Relaxed crystal structures

ZnFeF5 (C2/c), relaxed in r2SCAN+U+rVV10:
{"group": "C2/c", "cell": {"a": 8.401, "b": 6.12, "c": 7.444, "beta": 116.32}, "sites": [["Zn", "4e", 0, 0.4738, 0.25], ["Fe", "4a", 0, 0, 0], ["F", "4e", 0, 0.1068, 0.25], ["F", "8f", 0.0356, 0.3018, 0.9608], ["F", "8f", 0.2482, 0.0572, 0.6403]]}

KFeF4 (Pnma), relaxed in r2SCAN+U+rVV10:
{"group": "Pnma", "cell": {"a": 12.079, "b": 7.559, "c": 7.732}, "sites": [["Fe", "8d", 0.2524, 0.0009, 0.1261], ["F", "8d", 0.2469, 0.0491, 0.3761], ["F", "4c", 0.2897, 0.25, 0.0811], ["F", "4c", 0.2825, 0.25, 0.6707], ["F", "8d", 0.4051, -0.0467, 0.1354], ["F", "8d", 0.1001, 0.05, 0.1157], ["K", "4c", 0.5277, 0.25, 0.1249], ["K", "4c", 0.5126, 0.25, 0.6235]]}

FeF3 (Fd-3m), relaxed in r2SCAN+U+rVV10:
{"group": "Fd-3m", "origin": 2, "cell": {"a": 10.334}, "sites": [["Fe", "16c", 0, 0, 0], ["F", "48f", 0.3111, 0.125, 0.125]]}

KFe3F7 (R-3), relaxed in r2SCAN+U+rVV10:
{"group": "R-3", "cell": {"a": 8.393, "c": 17.145}, "sites": [["K", "6c", 0, 0, 0.1541], ["Fe", "18f", 0.7185, 0.5782, -0.0024], ["F", "18f", 0.2656, 0.2233, -0.0644], ["F", "18f", 0.522, 0.6201, -0.0614], ["F", "6c", 0, 0, 0.3879]]}

ZnF2 (P-3m1), relaxed in r2SCAN+U+rVV10:
{"group": "P-3m1", "cell": {"a": 3.113, "c": 4.21}, "sites": [["Zn", "1a", 0, 0, 0], ["F", "2d", "1/3", "2/3", 0.2288]]}

K2Fe3F8 (R-3), relaxed in r2SCAN+U+rVV10:
{"group": "R-3", "cell": {"a": 6.421, "c": 17.229}, "sites": [["K", "6c", 0, 0, 0.3522], ["Fe", "9d", 0.5, 0, 0.5], ["F", "6c", 0, 0, 0.1042], ["F", "18f", 0.0391, 0.5059, 0.8962]]}

K3Fe8F24 (C2), relaxed in r2SCAN+U+rVV10:
{"group": "C2", "cell": {"a": 10.816, "b": 18.455, "c": 7.675, "beta": 134.21}, "sites": [["K", "2b", 0, 0.5833, 0.5], ["K", "4c", 0.2407, 0.8284, 0.5031], ["Fe", "2a", 0, -0.0017, 0], ["Fe", "2a", 0, 0.4955, 0], ["Fe", "4c", 0.2425, 0.2421, -0.0238], ["Fe", "2a", 0, 0.1647, 0], ["Fe", "2a", 0, 0.6615, 0], ["Fe", "4c", 0.2449, 0.4117, -0.011], ["F", "4c", 0.0407, 0.0788, 0.1934], ["F", "4c", 0.9974, 0.9253, 0.1829], ["F", "4c", 0.247, 0.9866, 0.193], ["F", "4c", 0.0242, 0.5828, 0.1899], ["F", "4c", 0.9985, 0.4205, 0.2136], ["F", "4c", 0.2505, 0.477, 0.187], ["F", "4c", 0.2875, 0.3297, 0.1818], ["F", "4c", 0.2425, 0.1705, 0.1894], ["F", "4c", 0.5084, 0.2332, 0.1937], ["F", "4c", 0.7833, 0.3365, 0.2076], ["F", "4c", 0.7466, 0.1718, 0.2059], ["F", "4c", 0.0145, 0.2349, 0.1986]]}

K3Fe5F15 (Pbam), relaxed in r2SCAN+U+rVV10:
{"group": "Pbam", "cell": {"a": 12.546, "b": 12.779, "c": 3.961}, "sites": [["K", "2a", 0, 0, 0], ["K", "4g", 0.1501, 0.3124, 0], ["Fe", "2d", 0, 0.5, 0.5], ["Fe", "4h", 0.0814, 0.7908, 0.5], ["Fe", "4h", 0.2163, 0.0771, 0.5], ["F", "2c", 0, 0.5, 0], ["F", "4g", 0.0778, 0.7935, 0], ["F", "4g", 0.2066, 0.0846, 0], ["F", "4h", 0.01, 0.653, 0.5], ["F", "4h", 0.0652, 0.1544, 0.5], ["F", "4h", 0.1316, 0.936, 0.5], ["F", "4h", 0.1527, 0.4777, 0.5], ["F", "4h", 0.2242, 0.7329, 0.5]]}

K2FeF4 (I4/mmm), relaxed in r2SCAN+U+rVV10:
{"group": "I4/mmm", "cell": {"a": 4.147, "c": 12.786}, "sites": [["K", "4e", 0, 0, 0.3583], ["Fe", "2a", 0, 0, 0], ["F", "4c", 0, 0.5, 0], ["F", "4e", 0, 0, 0.1573]]}

K3Fe8F24 (Cmmm), relaxed in r2SCAN+U+rVV10:
{"group": "Cmmm", "cell": {"a": 33.66, "b": 7.583, "c": 3.95}, "sites": [["K", "2d", 0, 0, 0.5], ["K", "4h", 0.3244, 0, 0.5], ["Fe", "8p", 0.0587, 0.2585, 0], ["Fe", "4g", 0.1529, 0, 0], ["Fe", "4e", 0.25, 0.25, 0], ["F", "4i", 0, 0.2884, 0], ["F", "4g", 0.0485, 0, 0], ["F", "4g", 0.4233, 0, 0], ["F", "8p", 0.1161, 0.1921, 0], ["F", "8p", 0.1927, 0.184, 0], ["F", "4g", 0.2715, 0, 0], ["F", "8q", 0.0572, 0.2508, 0.5], ["F", "4h", 0.1534, 0, 0.5], ["F", "4f", 0.25, 0.25, 0.5]]}
